Relaxed structures from a DFT study of the aqueous equilibrium [Bi(H2O)8]³⁺ ⇌ [Bi(OH)(H2O)5]²⁺ + 2 H2O + H⁺

They can include metastable forms and fragments. Learned potentials proposed many of the starting structures.

A dissolved species (1 Bi, 16 H and 8 O atoms, charge +3, singlet), relaxed in B3LYP-D4 in a continuum of water:
25
pbc="F F F"
Bi 0.018 0.004 0.016
O 1.477 0.284 -2.011
O -2.187 0.577 1.069
O 0.221 2.487 -0.308
O -1.549 0.443 -1.91
O -0.362 -2.146 -1.229
O -0.439 -1.735 1.792
O 0.708 1.047 2.197
O 2.277 -0.967 0.498
H -0.016 -2.588 1.595
H 2.555 -1.624 -0.163
H -0.381 2.994 0.264
H -2.672 1.244 0.554
H 2.257 0.843 -1.856
H 0.015 -2.128 -2.125
H 1.473 1.642 2.114
H -2.006 1.297 -1.827
H 2.311 -1.427 1.354
H 0.006 2.757 -1.217
H -2.255 -0.221 -1.982
H 0.97 0.379 2.852
H -2.081 0.959 1.957
H 0.99 0.714 -2.735
H 0.056 -2.902 -0.785
H -1.386 -1.933 1.887

A dissolved species (1 Bi, 18 H and 9 O atoms, charge +3, singlet), relaxed in B3LYP-D4 in a continuum of water:
28
pbc="F F F"
Bi -0.06 -0.02 0.025
O 1.125 -0.007 2.33
O -1.443 1.023 1.858
O -1.346 2.071 -0.797
O -0.198 -2.196 -1.379
O -2.425 -0.538 -0.717
O 0.555 0.491 -2.401
O -0.636 -2.046 1.428
O 1.458 2.014 0.224
O 2.26 -1.061 -0.194
H 1.538 -0.863 2.532
H 1.841 0.646 2.399
H -2.389 0.811 1.795
H -1.148 0.678 2.718
H -1.029 2.414 -1.649
H -1.26 2.812 -0.175
H 0.667 -2.513 -1.686
H -0.72 -2.058 -2.187
H -2.978 0.256 -0.618
H -2.847 -1.224 -0.174
H 1.021 -0.25 -2.821
H 1.163 1.247 -2.467
H -1.101 -2.703 0.884
H -1.238 -1.837 2.161
H 2.396 1.774 0.132
H 1.287 2.657 -0.484
H 2.603 -0.98 -1.1
H 2.904 -0.597 0.366

A dissolved species (1 Bi, 14 H and 7 O atoms, charge +3, singlet), relaxed in B3LYP-D4 in a continuum of water:
22
pbc="F F F"
Bi 0.069 0.069 0.07
O 0.976 -1.728 -1.345
O 0.12 2.587 0.279
O -1.188 0.533 2.203
O 0.844 -1.688 1.622
O -0.492 0.951 -2.169
O -1.925 -1.326 -0.285
O 2.467 0.62 0.159
H 1.092 -1.461 -2.274
H 0.404 -2.516 -1.369
H -0.732 2.998 0.053
H 0.312 2.88 1.186
H -1.788 1.296 2.141
H -1.735 -0.208 2.516
H 0.372 -2.531 1.501
H 0.707 -1.445 2.554
H 0.012 1.749 -2.405
H -0.351 0.321 -2.897
H -2.702 -1.005 0.206
H -2.205 -1.381 -1.215
H 3.039 -0.107 -0.145
H 2.705 1.39 -0.386

A dissolved species (1 Bi, 16 H and 8 O atoms, charge +3, singlet), relaxed in B3LYP-D4 in a continuum of water:
25
pbc="F F F"
Bi 0.072 -0.009 0.018
O 1.485 0.265 -2.039
O -2.116 0.59 1.104
O 0.267 2.471 -0.309
O -1.539 0.401 -1.883
O -0.138 -2.206 -1.185
O -0.369 -1.758 1.792
O 0.767 1.028 2.203
O 2.357 -0.923 0.478
H -0.116 -2.65 1.499
H 2.612 -1.617 -0.153
H -0.326 2.977 0.272
H -2.6 1.268 0.604
H 2.286 0.797 -1.899
H -0.95 -2.686 -0.953
H 1.5 1.66 2.11
H -2.083 1.197 -1.753
H 2.417 -1.337 1.357
H 0.038 2.74 -1.214
H -2.173 -0.327 -1.999
H 1.082 0.36 2.835
H -1.988 0.964 1.992
H 0.993 0.717 -2.745
H -0.166 -2.101 -2.152
H -1.312 -1.82 2.019

A dissolved species with 12 outer waters (1 Bi, 42 H and 21 O atoms, charge +3, singlet), relaxed in B3LYP-D4 in a continuum of water:
64
pbc="F F F"
Bi -0.406 0.02 0.031
O 1.645 -0.627 1.485
O -1.541 1.081 1.901
O -1.584 1.903 -1.043
O -0.209 -2.215 -1.343
O -2.732 -0.619 -0.636
O 0.859 0.513 -2.124
O -0.998 -2.02 1.568
O 1.025 2.053 0.633
O 3.2 -0.733 -1.907
H 1.716 -1.61 1.546
H 1.507 -0.325 2.422
H -2.465 1.299 1.624
H -1.599 0.483 2.688
H -1.073 2.752 -1.033
H -2.429 2.072 -0.579
H 0.7 -2.603 -1.279
H -0.332 -1.971 -2.289
H -2.892 -0.44 -1.609
H -2.845 -1.594 -0.529
H 1.743 0.04 -2.082
H 1.06 1.437 -2.402
H -1.735 -2.553 1.205
H -1.254 -1.701 2.465
H 1.97 1.85 0.44
H 0.782 2.838 0.082
H 2.976 -1.611 -1.526
H 3.52 -0.195 -1.15
O 1.09 2.808 3.295
H 0.252 3.236 3.529
H 1.014 2.602 2.333
O -1.312 -0.702 3.913
H -0.395 -0.419 4.161
H -1.827 -0.766 4.73
O -0.588 -1.019 -3.806
H -0.004 -0.347 -3.373
H -0.179 -1.238 -4.657
O -3.134 -0.25 -3.247
H -3.257 0.683 -3.481
H -2.236 -0.487 -3.587
O -3.845 1.552 0.584
H -3.816 0.654 0.185
H -4.77 1.742 0.8
O 0.134 3.979 -1.029
H 0.017 4.932 -0.902
H 0.653 3.846 -1.859
O 1.387 -3.347 1.618
H 1.595 -3.832 2.43
H 0.44 -3.073 1.679
O -2.493 -3.309 -0.324
H -1.654 -3.213 -0.83
H -2.967 -4.071 -0.686
O 1.513 3.021 -3.142
H 1.189 3.137 -4.05
H 2.47 3.177 -3.193
O 1.214 0.227 4.028
H 1.9 0.065 4.692
H 1.184 1.212 3.885
O 3.52 0.901 0.315
H 4.303 1.14 0.833
H 3.015 0.247 0.859
O 2.302 -3.192 -0.935
H 2.563 -4.033 -1.339
H 2.112 -3.388 0.013

A dissolved species with 12 outer waters (1 Bi, 42 H and 21 O atoms, charge +3, singlet), relaxed in B3LYP-D4 in a continuum of water:
64
pbc="F F F"
Bi -0.26 0.129 0.026
O 0.87 -0.412 2.294
O -1.543 1.054 1.851
O -0.78 2.338 -0.936
O -0.848 -1.814 -1.855
O -2.619 0.19 -0.869
O 1.183 0.528 -2.171
O -1.371 -1.931 1.191
O 1.467 1.886 0.62
O 2.002 -1.403 -0.483
H 1.095 -1.363 2.433
H 1.731 0.048 2.396
H -2.414 1.408 1.539
H -1.058 1.836 2.221
H -1.246 2.299 -1.813
H -1.263 2.997 -0.384
H -0.204 -2.56 -1.84
H -1.711 -2.208 -1.615
H -3.158 0.859 -0.392
H -3.085 -0.673 -0.783
H 0.625 0.386 -2.968
H 1.504 1.456 -2.197
H -0.839 -2.77 1.138
H -1.461 -1.737 2.138
H 2.279 1.538 1.062
H 1.76 2.377 -0.186
H 2.23 -0.791 -1.208
H 2.772 -1.459 0.131
O -1.886 2.216 -3.4
H -2.852 2.141 -3.375
H -1.566 1.332 -3.698
O 3.41 0.755 2.101
H 3.931 1.146 2.818
H 3.793 -0.135 1.912
O -0.734 -0.191 -4
H -0.874 -0.906 -3.328
H -0.621 -0.628 -4.857
O 1.781 -2.993 2.681
H 1.777 -3.377 3.571
H 1.2 -3.569 2.126
O -3.316 -2.425 -0.635
H -2.84 -2.443 0.225
H -4.127 -2.944 -0.53
O 1.092 -3.704 -1.458
H 1.643 -4.201 -2.081
H 1.625 -2.924 -1.149
O -0.08 3.257 2.403
H 0.35 3.51 3.233
H 0.624 2.894 1.812
O 2.201 3.066 -1.748
H 1.717 3.867 -2.008
H 3.134 3.254 -1.933
O 3.898 -1.819 1.444
H 4.69 -2.359 1.303
H 3.261 -2.371 1.962
O 0.066 -4.214 0.975
H 0.438 -4.224 0.058
H -0.38 -5.064 1.108
O -3.763 2.143 0.716
H -3.342 3.034 0.699
H -4.615 2.238 1.167
O -1.995 4.205 0.697
H -1.328 4.087 1.413
H -1.966 5.138 0.439

A dissolved species with 12 outer waters (1 Bi, 40 H and 20 O atoms, charge +3, singlet), relaxed in B3LYP-D4 in a continuum of water:
61
pbc="F F F"
Bi 0.015 -0.315 -0.06
O 1.425 0.284 -2.146
O -2.067 0.093 1.202
O 0.072 2.149 -0.229
O -1.722 0.259 -1.882
O -0.616 -2.319 -1.529
O -0.183 -2.301 1.55
O 1.025 0.619 2.026
O 2.386 -1.357 0.164
H 0.051 -3.126 1.058
H 2.529 -2.168 -0.389
H -0.505 2.716 0.347
H -2.742 0.567 0.648
H 2.299 0.606 -1.814
H -0.375 -3.151 -1.059
H 1.735 1.293 1.813
H -2.54 0.649 -1.479
H 2.507 -1.624 1.101
H -0.075 2.441 -1.153
H -1.991 -0.588 -2.276
H 1.477 -0.11 2.515
H -1.86 0.696 1.978
H 0.99 1.047 -2.596
H -0.03 -2.307 -2.323
H -1.116 -2.423 1.865
O 1.366 -2.108 -3.407
H 1.488 -1.168 -3.123
H 1.368 -2.115 -4.375
O -2.808 -2.342 2.208
H -3.029 -2.298 3.151
H -2.752 -1.405 1.908
O -1.455 3.767 1.32
H -2.329 3.928 0.89
H -1.066 4.642 1.47
O 0.473 -4.381 -0.076
H 1.338 -4.288 -0.542
H 0.263 -5.326 -0.042
O 3.696 0.825 -0.75
H 3.435 -0.042 -0.351
H 4.602 0.718 -1.075
O -0.239 2.261 -2.982
H -0.393 2.789 -3.779
H -0.976 1.617 -2.906
O -3.777 1.31 -0.494
H -3.872 2.284 -0.351
H -4.674 0.956 -0.582
O 2.647 -3.509 -1.458
H 3.517 -3.882 -1.665
H 2.3 -3.114 -2.295
O 2.077 -1.723 2.905
H 1.207 -2.133 2.695
H 2.389 -2.111 3.735
O -1.261 1.702 3.151
H -0.352 1.395 2.934
H -1.356 2.534 2.635
O -3.88 3.992 0.036
H -4.63 4.263 0.59
H -3.901 4.59 -0.729
O 2.928 2.382 1.376
H 3.637 2.442 2.035
H 3.329 1.912 0.606

A dissolved species with 12 outer waters (1 Bi, 40 H and 20 O atoms, charge +3, singlet), relaxed in B3LYP-D4 in a continuum of water:
61
pbc="F F F"
Bi 0.017 -0.073 -0.046
O 1.606 0.25 -2.002
O -2.195 0.624 1.065
O 0.287 2.494 -0.436
O -1.654 0.538 -1.918
O -0.378 -2.151 -1.308
O -0.605 -1.834 1.61
O 0.924 0.99 2.105
O 2.187 -1.206 0.498
H -0.16 -2.697 1.381
H 2.34 -2.063 0.017
H -0.382 3.072 0.012
H -2.663 1.264 0.474
H 2.478 0.543 -1.619
H -1.321 -2.18 -1.603
H 1.656 1.607 1.855
H -2.226 1.272 -1.593
H 2.193 -1.413 1.46
H 0.207 2.654 -1.401
H -2.253 -0.239 -2.013
H 1.318 0.269 2.652
H -2 1.134 1.89
H 1.261 0.989 -2.559
H 0.194 -2.245 -2.106
H -1.569 -2.005 1.512
O -1.283 2.257 3.026
H -1.436 2.291 3.982
H -0.392 1.853 2.887
O 2.633 2.738 0.896
H 2.891 3.618 1.21
H 1.842 2.863 0.316
O -3.151 2.485 -0.687
H -4.088 2.715 -0.771
H -2.715 3.214 -0.185
O 0.556 -4.194 1.01
H 1.256 -4.048 0.335
H 1.011 -4.59 1.768
O 3.852 0.746 -0.596
H 3.483 0.003 -0.071
H 3.59 1.539 -0.079
O 0.138 2.191 -3.193
H -0.653 1.617 -3.123
H 0.11 2.615 -4.064
O 1.741 -1.354 3.213
H 2.195 -1.611 4.03
H 0.866 -1.78 3.232
O -3.317 -1.825 0.977
H -3.136 -0.864 1.111
H -4.084 -2.044 1.527
O -3.029 -1.829 -1.742
H -3.667 -2.316 -2.285
H -3.318 -1.919 -0.801
O 2.509 -3.506 -0.868
H 3.395 -3.896 -0.904
H 2.302 -3.192 -1.78
O 1.639 -2.222 -3.112
H 1.76 -1.264 -2.902
H 1.681 -2.315 -4.075
O -1.546 3.979 0.917
H -1.399 4.923 1.079
H -1.502 3.528 1.795
